Relaxed structures: Si0.09375Ge0.90625/GaP0.6875Sb0.3125 on GaAs(110)

Each layer is strained to the substrate's lattice, and an alloy is one quasirandom cell.

A superlattice of the two layers (Ga32Ge58P22Sb10Si6), relaxed in r2SCAN:
128
Lattice="7.9917 0 0 0 11.302 0 0 0 31.8547" pbc="T T T"
Ge 3.998 0.06 0.892
Ge 2.005 4.263 0.991
Ge 5.984 4.265 0.973
Ge -0.001 5.678 0.965
Ge 1.946 9.957 0.992
Ge 6.044 9.952 1.018
Si 7.988 0.036 1.156
Ge 3.995 5.625 1.201
Ge 3.995 1.484 2.921
Ge 0 7.166 2.942
Si 0 1.463 3.023
Ge 1.956 2.858 2.991
Ge 6.035 2.861 2.977
Ge 2.004 8.585 3.015
Ge 5.984 8.585 3.035
Ge 3.992 7.171 3.063
Ge 0.006 5.722 4.942
Ge 0.004 0.103 5.002
Ge 3.99 0.087 4.954
Ge 1.989 4.274 5.007
Ge 6 4.301 4.972
Ge 3.988 5.709 5.016
Ge 1.991 9.978 5.011
Ge 5.998 9.989 5.018
Ge 0.03 1.502 7.019
Ge 3.966 1.525 6.954
Si 1.99 2.904 6.988
Ge 6.001 2.904 6.987
Ge 0 7.136 6.951
Ge 3.994 7.143 6.999
Ge 1.99 8.562 7.002
Ge 6 8.559 6.986
Ge 3.993 0.085 8.949
Ge 6.027 10.008 8.948
Si 0.003 0.105 8.985
Ge 1.994 4.285 8.956
Ge 5.997 4.312 8.99
Ge 0.006 5.721 8.952
Ge 3.989 5.713 8.974
Ge 1.965 9.999 8.989
Si 7.99 1.464 10.917
Ge 3.996 7.148 10.941
Ge 5.997 8.571 10.921
Ge 4 1.484 10.96
Ge 1.965 2.854 10.96
Ge 6.028 2.871 10.982
Ge 0 7.139 10.951
Ge 1.995 8.561 10.975
Ge 0.007 0.122 12.907
Ge 0.02 5.72 12.948
Ge 3.979 5.708 12.911
Ge 6.001 9.989 12.905
Ge 3.991 0.099 12.982
Ge 1.993 4.281 12.963
Ge 6.002 4.305 12.989
Ge 1.992 9.988 12.966
Ge 5.996 8.425 14.764
Ge 0.07 1.482 14.949
Si 1.998 2.916 14.948
Ge 3.978 7.06 14.932
Ge 1.999 8.536 14.944
Ge 3.93 1.484 15.02
Ge 5.998 2.842 14.984
Ge 0.02 7.063 14.985
Ga 3.997 5.528 16.835
Ga 0.152 0.024 16.898
P 2.001 4.168 16.874
P 5.992 4.188 16.928
Ga 0 5.537 16.914
P 2.004 9.816 16.948
Sb 5.996 9.848 16.92
Ga 3.854 0.037 17.001
Ga 2.008 8.226 18.741
P 0.022 1.474 18.773
P 3.967 6.835 18.788
Ga 5.979 8.093 18.818
P 3.975 1.454 18.926
Ga 1.997 2.797 18.861
Ga 5.995 2.78 18.857
P 0.025 6.848 18.897
Ga 7.989 0.086 20.63
Ga 3.979 5.462 20.697
P 2.003 4.163 20.816
P 5.992 4.166 20.831
Sb 2.001 9.821 20.798
Sb 5.982 9.811 20.77
Ga 3.987 0.172 20.917
Ga 0.029 5.528 20.886
Ga 2.103 2.909 22.846
Sb 3.985 6.92 22.85
Ga 6.171 8.292 22.843
Sb 0.009 1.403 22.855
P 3.967 1.464 22.91
Ga 5.873 2.884 22.87
P 0.048 6.881 22.894
Ga 1.863 8.422 22.978
Ga 3.873 0.036 24.86
P 1.999 4.167 24.866
P 5.991 4.171 24.863
Ga 0.002 5.509 24.858
P 2 9.814 24.895
Sb 5.991 9.804 24.911
Ga 3.995 5.439 24.967
Ga 0.131 11.248 25.016
Ga 2.015 8.253 26.71
P 0.024 1.472 26.807
P 3.971 1.452 26.804
Ga 1.992 2.805 26.817
Ga 5.998 2.77 26.778
P 0.023 6.873 26.815
P 3.963 6.859 26.82
Ga 5.968 8.111 26.857
Ga 7.986 0.064 28.654
P 5.987 4.161 28.736
Ga 3.98 5.463 28.715
Ga 3.991 0.148 28.797
P 1.999 4.157 28.782
Ga 0.011 5.525 28.808
Sb 2.002 9.808 28.776
Sb 5.982 9.797 28.82
P 3.998 1.459 30.78
Ga 2.13 2.918 30.815
Ga 5.856 2.935 30.786
P 7.99 6.932 30.807
Sb 7.984 1.442 30.859
Sb 4 6.991 30.853
Ga 1.829 8.422 30.964
Ga 6.167 8.424 31.002
